Relaxed structures from a DFT study of NH3 adsorbed on Ir(111) precovered with 13.6 F per nm²

They can include metastable forms and reference structures, such as a clean host or a free molecule. Learned potentials proposed many of the starting structures, and made any amorphous part.

A slab (F14H3Ir96N), relaxed in rev-vdW-DF2 with the first 64 atoms held:
114
Lattice="10.9144 0 0 -5.4572 9.4522 0 0 0 27.5" pbc="T T F"
Ir 1.364 0.788 6
Ir 4.093 0.788 6
Ir 6.822 0.788 6
Ir 9.55 0.788 6
Ir 0 3.151 6
Ir 2.729 3.151 6
Ir 5.457 3.151 6
Ir 8.186 3.151 6
Ir -1.364 5.514 6
Ir 1.364 5.514 6
Ir 4.093 5.514 6
Ir 6.822 5.514 6
Ir -2.729 7.877 6
Ir 0 7.877 6
Ir 2.729 7.877 6
Ir 5.457 7.877 6
Ir 0 0 8.228
Ir 2.729 0 8.228
Ir 5.457 0 8.228
Ir 8.186 0 8.228
Ir -1.364 2.363 8.228
Ir 1.364 2.363 8.228
Ir 4.093 2.363 8.228
Ir 6.822 2.363 8.228
Ir -2.729 4.726 8.228
Ir 0 4.726 8.228
Ir 2.729 4.726 8.228
Ir 5.457 4.726 8.228
Ir -4.093 7.089 8.228
Ir -1.364 7.089 8.228
Ir 1.364 7.089 8.228
Ir 4.093 7.089 8.228
Ir 0 1.575 10.456
Ir 2.729 1.575 10.456
Ir 5.457 1.575 10.456
Ir 8.186 1.575 10.456
Ir -1.364 3.938 10.456
Ir 1.364 3.938 10.456
Ir 4.093 3.938 10.456
Ir 6.822 3.938 10.456
Ir -2.729 6.301 10.456
Ir 0 6.301 10.456
Ir 2.729 6.301 10.456
Ir 5.457 6.301 10.456
Ir -4.093 8.665 10.456
Ir -1.364 8.665 10.456
Ir 1.364 8.665 10.456
Ir 4.093 8.665 10.456
Ir 1.364 0.788 12.684
Ir 4.093 0.788 12.684
Ir 6.822 0.788 12.684
Ir 9.55 0.788 12.684
Ir 0 3.151 12.684
Ir 2.729 3.151 12.684
Ir 5.457 3.151 12.684
Ir 8.186 3.151 12.684
Ir -1.364 5.514 12.684
Ir 1.364 5.514 12.684
Ir 4.093 5.514 12.684
Ir 6.822 5.514 12.684
Ir -2.729 7.877 12.684
Ir 0 7.877 12.684
Ir 2.729 7.877 12.684
Ir 5.457 7.877 12.684
Ir 2.72 0.006 14.909
Ir 5.482 0.007 14.908
Ir -1.353 2.361 14.938
Ir 1.368 2.365 14.945
Ir 4.097 2.362 14.94
Ir 6.826 2.368 14.933
Ir 0.012 4.72 14.945
Ir 2.734 4.722 14.948
Ir 5.462 4.723 14.946
Ir 8.19 4.716 14.94
Ir -4.088 7.084 14.939
Ir -1.359 7.067 14.911
Ir 1.371 7.085 14.94
Ir 4.099 7.084 14.945
Ir 2.74 9.443 14.934
Ir 5.455 9.451 14.94
Ir -1.355 8.662 17.028
Ir 0.004 1.569 17.091
Ir 2.748 1.55 17.088
Ir 5.46 1.554 17.088
Ir 8.19 1.569 17.121
Ir -1.358 3.934 17.091
Ir 1.371 3.933 17.096
Ir 4.102 3.928 17.094
Ir 6.833 3.927 17.089
Ir -2.711 6.311 17.09
Ir -0.004 6.316 17.089
Ir 2.732 6.3 17.093
Ir 5.469 6.299 17.092
Ir -4.064 8.662 17.086
Ir 1.353 8.667 17.087
Ir 4.098 8.663 17.089
F 2.761 1.526 18.989
F 5.435 1.524 19.02
F 0.015 1.567 19.002
F -1.345 3.947 19.014
F 1.376 3.931 18.988
F 4.105 3.925 18.986
F 6.831 3.931 19
F -2.691 6.338 18.99
F -0.015 6.34 18.989
F 2.733 6.299 18.985
F 5.475 6.298 18.983
F 4.11 8.644 19.012
F -4.035 8.66 18.987
F 1.331 8.661 19.006
N 8.192 1.566 19.207
H 8.698 0.727 19.54
H 7.213 1.546 19.54
H 8.665 2.423 19.542

A slab (F14H3Ir96N), relaxed in rev-vdW-DF2 with the first 64 atoms held:
114
Lattice="10.9144 0 0 -5.4572 9.4522 0 0 0 27.5" pbc="T T F"
Ir 1.364 0.788 6
Ir 4.093 0.788 6
Ir 6.822 0.788 6
Ir 9.55 0.788 6
Ir 0 3.151 6
Ir 2.729 3.151 6
Ir 5.457 3.151 6
Ir 8.186 3.151 6
Ir -1.364 5.514 6
Ir 1.364 5.514 6
Ir 4.093 5.514 6
Ir 6.822 5.514 6
Ir -2.729 7.877 6
Ir 0 7.877 6
Ir 2.729 7.877 6
Ir 5.457 7.877 6
Ir 0 0 8.228
Ir 2.729 0 8.228
Ir 5.457 0 8.228
Ir 8.186 0 8.228
Ir -1.364 2.363 8.228
Ir 1.364 2.363 8.228
Ir 4.093 2.363 8.228
Ir 6.822 2.363 8.228
Ir -2.729 4.726 8.228
Ir 0 4.726 8.228
Ir 2.729 4.726 8.228
Ir 5.457 4.726 8.228
Ir -4.093 7.089 8.228
Ir -1.364 7.089 8.228
Ir 1.364 7.089 8.228
Ir 4.093 7.089 8.228
Ir 0 1.575 10.456
Ir 2.729 1.575 10.456
Ir 5.457 1.575 10.456
Ir 8.186 1.575 10.456
Ir -1.364 3.938 10.456
Ir 1.364 3.938 10.456
Ir 4.093 3.938 10.456
Ir 6.822 3.938 10.456
Ir -2.729 6.301 10.456
Ir 0 6.301 10.456
Ir 2.729 6.301 10.456
Ir 5.457 6.301 10.456
Ir -4.093 8.665 10.456
Ir -1.364 8.665 10.456
Ir 1.364 8.665 10.456
Ir 4.093 8.665 10.456
Ir 1.364 0.788 12.684
Ir 4.093 0.788 12.684
Ir 6.822 0.788 12.684
Ir 9.55 0.788 12.684
Ir 0 3.151 12.684
Ir 2.729 3.151 12.684
Ir 5.457 3.151 12.684
Ir 8.186 3.151 12.684
Ir -1.364 5.514 12.684
Ir 1.364 5.514 12.684
Ir 4.093 5.514 12.684
Ir 6.822 5.514 12.684
Ir -2.729 7.877 12.684
Ir 0 7.877 12.684
Ir 2.729 7.877 12.684
Ir 5.457 7.877 12.684
Ir 1.366 2.346 14.899
Ir -1.361 2.358 14.94
Ir 4.104 2.36 14.931
Ir 6.828 2.361 14.947
Ir -2.727 4.722 14.947
Ir -0.009 4.73 14.91
Ir 2.751 4.73 14.907
Ir 5.47 4.723 14.946
Ir -4.085 7.083 14.95
Ir -1.359 7.087 14.944
Ir 1.371 7.087 14.939
Ir 4.103 7.089 14.944
Ir -5.449 9.444 14.941
Ir -2.721 9.44 14.935
Ir 0.003 9.45 14.942
Ir 2.736 9.449 14.945
Ir 1.379 3.924 17.022
Ir 0.025 1.589 17.091
Ir 2.724 1.592 17.125
Ir 5.454 1.574 17.088
Ir 8.198 1.573 17.092
Ir -1.33 3.932 17.09
Ir 4.076 3.932 17.089
Ir 6.829 3.933 17.096
Ir -2.714 6.294 17.095
Ir 0.021 6.275 17.087
Ir 2.728 6.278 17.09
Ir 5.464 6.295 17.096
Ir -4.08 8.668 17.093
Ir -1.357 8.661 17.087
Ir 1.37 8.657 17.09
Ir 4.104 8.661 17.091
F 0.031 1.62 19.027
F 5.465 1.574 19
F 8.203 1.571 18.984
F -1.302 3.934 18.992
F 4.057 3.944 19.026
F 6.833 3.931 18.988
F 0.04 6.248 18.988
F 2.715 6.249 18.991
F -2.709 6.29 18.988
F 5.466 6.293 18.988
F -1.343 8.641 19.012
F -4.079 8.661 19.004
F 1.375 8.653 18.982
F 4.106 8.66 18.983
N 2.747 1.563 19.216
H 3.25 0.712 19.524
H 1.771 1.533 19.559
H 3.245 2.403 19.557

A slab (F14H3Ir96N), relaxed in rev-vdW-DF2 with the first 64 atoms held:
114
Lattice="10.9144 0 0 -5.4572 9.4522 0 0 0 27.5" pbc="T T F"
Ir 1.364 0.788 6
Ir 4.093 0.788 6
Ir 6.822 0.788 6
Ir 9.55 0.788 6
Ir 0 3.151 6
Ir 2.729 3.151 6
Ir 5.457 3.151 6
Ir 8.186 3.151 6
Ir -1.364 5.514 6
Ir 1.364 5.514 6
Ir 4.093 5.514 6
Ir 6.822 5.514 6
Ir -2.729 7.877 6
Ir 0 7.877 6
Ir 2.729 7.877 6
Ir 5.457 7.877 6
Ir 0 0 8.228
Ir 2.729 0 8.228
Ir 5.457 0 8.228
Ir 8.186 0 8.228
Ir -1.364 2.363 8.228
Ir 1.364 2.363 8.228
Ir 4.093 2.363 8.228
Ir 6.822 2.363 8.228
Ir -2.729 4.726 8.228
Ir 0 4.726 8.228
Ir 2.729 4.726 8.228
Ir 5.457 4.726 8.228
Ir -4.093 7.089 8.228
Ir -1.364 7.089 8.228
Ir 1.364 7.089 8.228
Ir 4.093 7.089 8.228
Ir 0 1.575 10.456
Ir 2.729 1.575 10.456
Ir 5.457 1.575 10.456
Ir 8.186 1.575 10.456
Ir -1.364 3.938 10.456
Ir 1.364 3.938 10.456
Ir 4.093 3.938 10.456
Ir 6.822 3.938 10.456
Ir -2.729 6.301 10.456
Ir 0 6.301 10.456
Ir 2.729 6.301 10.456
Ir 5.457 6.301 10.456
Ir -4.093 8.665 10.456
Ir -1.364 8.665 10.456
Ir 1.364 8.665 10.456
Ir 4.093 8.665 10.456
Ir 1.364 0.788 12.684
Ir 4.093 0.788 12.684
Ir 6.822 0.788 12.684
Ir 9.55 0.788 12.684
Ir 0 3.151 12.684
Ir 2.729 3.151 12.684
Ir 5.457 3.151 12.684
Ir 8.186 3.151 12.684
Ir -1.364 5.514 12.684
Ir 1.364 5.514 12.684
Ir 4.093 5.514 12.684
Ir 6.822 5.514 12.684
Ir -2.729 7.877 12.684
Ir 0 7.877 12.684
Ir 2.729 7.877 12.684
Ir 5.457 7.877 12.684
Ir 8.192 0.001 14.947
Ir 1.371 2.346 14.924
Ir 4.097 2.348 14.922
Ir -1.356 2.356 14.946
Ir 6.826 2.358 14.947
Ir 0.005 4.714 14.948
Ir 5.463 4.712 14.948
Ir 8.191 4.71 14.941
Ir 2.733 4.75 14.878
Ir -1.353 7.077 14.935
Ir 1.363 7.098 14.936
Ir 4.103 7.096 14.936
Ir 6.823 7.079 14.934
Ir -5.454 9.447 14.944
Ir -2.722 9.429 14.932
Ir 0.009 9.449 14.944
Ir 2.738 1.529 17.065
Ir 0.024 1.585 17.094
Ir 5.45 1.589 17.092
Ir 8.193 1.579 17.097
Ir -1.336 3.931 17.096
Ir 6.812 3.936 17.098
Ir 1.415 3.95 17.066
Ir 4.055 3.953 17.069
Ir -2.72 6.287 17.121
Ir 0.011 6.28 17.091
Ir 2.735 6.327 17.068
Ir 5.46 6.279 17.091
Ir -4.084 8.639 17.088
Ir -1.354 8.643 17.087
Ir 1.365 8.669 17.092
Ir 4.109 8.668 17.09
F 2.737 3.91 18.752
F 2.741 1.455 18.96
F 0.059 1.61 18.991
F 5.424 1.613 18.989
F 8.196 1.578 18.99
F -1.31 3.92 19.026
F 6.799 3.932 19.014
F 5.428 6.249 19.021
F 0.04 6.255 19.008
F 2.737 6.388 18.966
F -4.093 8.628 18.999
F -1.332 8.643 19.011
F 1.367 8.678 18.984
F 4.114 8.68 18.982
N -2.719 6.281 19.207
H -2.22 5.437 19.538
H 7.217 6.272 19.54
H -2.236 7.134 19.538
